CaCdPCl (Pmm2)

This crystal was derived from CaHgPBr (Pmm2; itself a randomly generated crystal) by replacing Br by Cl, then replacing Hg by Cd.

GPAW relaxed the cell in PBE+D3(BJ), with GPAW's PBE PAW data sets, plane waves to 550 eV, Gaussian smearing of 0.1 eV, D3(BJ) dispersion.

Computing times, on virtual CPUs of a shared server
Method | k-points | One run
PBE+D3(BJ) (GPAW) | 9×8×8 | 1.9 min on 2 CPUs
r2SCAN (Quantum ESPRESSO) | 9×8×8 | not given
One run is the wall time to compute the 4-atom cell from scratch, at fixed geometry with those k-points, plus any analysis of its bands, orbitals and charges, which differs between methods.

An atom moved by 0.9 Å as the cell relaxed, so its bonds may not be those that it was built with. The cell's proportions changed by 41% as it relaxed. The formation energy's elemental references include orthorhombic P.

The crystal is orthorhombic (Pmm2). Its primitive cell in POSCAR format:
CaCdPCl
1.0
5.1147 0 0
0 4.3155 0
0 0 4.1671
P Ca Cl Cd
1 1 1 1
Direct
0.5 0 0.3816
0.5 0.5 0.8769
0 0.5 0.9967
0 0 0.5086

Ca has 2 Cl at 2.61 and 4 P at 2.99 to 3.01 Å; Cd has 4 Cl at 2.97 to 3.03 and 2 P at 2.61 Å.

At 0 K, PBE+D3(BJ) finds no imaginary vibration at the zone centre. The machine-learned potential SevenNet-0+D3(BJ) relaxes the crystal into a higher symmetry, or very nearly so.

Formation energy (eV/atom): PBE+D3(BJ) gives −1.055
Volume per atom (Å³): PBE+D3(BJ) gives 22.99
Highest TO phonon at Γ (cm⁻¹): PBE+D3(BJ) gives 352

It has no band gap in PBE+D3(BJ).